Relaxed crystal structures

Pd5In3 (Pbam), relaxed in PBE:
{"group": "Pbam", "cell": {"a": 5.72, "b": 11.267, "c": 4.28}, "sites": [["Pd", "2a", 0, 0, 0], ["Pd", "4g", 0.0663, 0.2557, 0], ["Pd", "4h", 0.1994, 0.6098, 0.5], ["In", "2c", 0, 0.5, 0], ["In", "4h", 0.1788, 0.8573, 0.5]]}

Pd3In (I4/mmm), relaxed in PBE:
{"group": "I4/mmm", "cell": {"a": 4.16, "c": 7.61}, "sites": [["In", "2a", 0, 0, 0], ["Pd", "2b", 0, 0, 0.5], ["Pd", "4d", 0, 0.5, 0.25]]}

Pd3In7 (Im-3m), relaxed in PBE:
{"group": "Im-3m", "cell": {"a": 9.612}, "sites": [["Pd", "12e", 0.3481, 0, 0], ["In", "12d", 0.25, 0, 0.5], ["In", "16f", 0.1621, 0.1621, 0.1621]]}

Pd2In (Pnma), relaxed in PBE:
{"group": "Pnma", "cell": {"a": 5.728, "b": 4.247, "c": 8.401}, "sites": [["Pd", "4c", 0.8448, 0.25, 0.0727], ["Pd", "4c", 0.928, 0.25, 0.7307], ["In", "4c", 0.3243, 0.25, 0.1002]]}

Pd3In (Pm-3m), relaxed in PBE:
{"group": "Pm-3m", "cell": {"a": 4.038}, "sites": [["In", "1a", 0, 0, 0], ["Pd", "3c", 0, 0.5, 0.5]]}

Pd8In (I4/mmm), relaxed in PBE:
{"group": "I4/mmm", "cell": {"a": 8.467, "c": 3.963}, "sites": [["In", "2a", 0, 0, 0], ["Pd", "8h", 0.3321, 0.3321, 0], ["Pd", "8i", 0.3349, 0, 0]]}

Pd9In (I4/mmm), relaxed in PBE:
{"group": "I4/mmm", "cell": {"a": 3.904, "c": 21.546}, "sites": [["In", "2a", 0, 0, 0], ["Pd", "2b", 0, 0, 0.5], ["Pd", "8g", 0, 0.5, 0.097], ["Pd", "4e", 0, 0, 0.19], ["Pd", "4e", 0, 0, 0.3096]]}

Pd9In (Cmmm), relaxed in PBE:
{"group": "Cmmm", "cell": {"a": 3.996, "b": 19.857, "c": 3.971}, "sites": [["In", "2a", 0, 0, 0], ["Pd", "2c", 0.5, 0, 0.5], ["Pd", "4j", 0, 0.1018, 0.5], ["Pd", "4i", 0, 0.3984, 0], ["Pd", "4i", 0, 0.2009, 0], ["Pd", "4j", 0, 0.2996, 0.5]]}

Pd9In (P4/m), relaxed in PBE:
{"group": "P4/m", "cell": {"a": 6.281, "c": 3.99}, "sites": [["In", "1a", 0, 0, 0], ["Pd", "1d", 0.5, 0.5, 0.5], ["Pd", "4j", 0.3999, 0.2009, 0], ["Pd", "4k", 0.1005, 0.3026, 0.5]]}

Pd9In (P4/mmm), relaxed in PBE:
{"group": "P4/mmm", "cell": {"a": 3.986, "c": 19.838}, "sites": [["Pd", "2f", 0, 0.5, 0], ["In", "2g", 0, 0, 0.1032], ["Pd", "2h", 0.5, 0.5, 0.1036], ["Pd", "4i", 0, 0.5, 0.2055], ["Pd", "2g", 0, 0, 0.3046], ["Pd", "2h", 0.5, 0.5, 0.3045], ["Pd", "4i", 0, 0.5, 0.4026], ["Pd", "1b", 0, 0, 0.5], ["Pd", "1d", 0.5, 0.5, 0.5]]}

Pd9In (Amm2), relaxed in PBE:
{"group": "Amm2", "cell": {"a": 4.645, "b": 14.037, "c": 4.85}, "sites": [["In", "2a", 0, 0, 0], ["Pd", "4d", 0, 0.2017, 0.0005], ["Pd", "4d", 0, 0.3989, -0.0004], ["Pd", "2b", 0.5, 0, 0.3417], ["Pd", "4e", 0.5, 0.1998, 0.3331], ["Pd", "4e", 0.5, 0.3977, 0.3336]]}

Pd9In (C2), relaxed in PBE:
{"group": "C2", "cell": {"a": 14.023, "b": 4.845, "c": 5.44, "beta": 121.2}, "sites": [["In", "2a", 0, 0, 0], ["Pd", "4c", 0.2008, 0.0004, -0.0024], ["Pd", "4c", 0.3991, -0.0011, -0.0012], ["Pd", "2b", 0, 0.8329, 0.5], ["Pd", "4c", 0.1002, 0.3361, 0.5022], ["Pd", "4c", 0.2985, 0.3311, 0.4995]]}
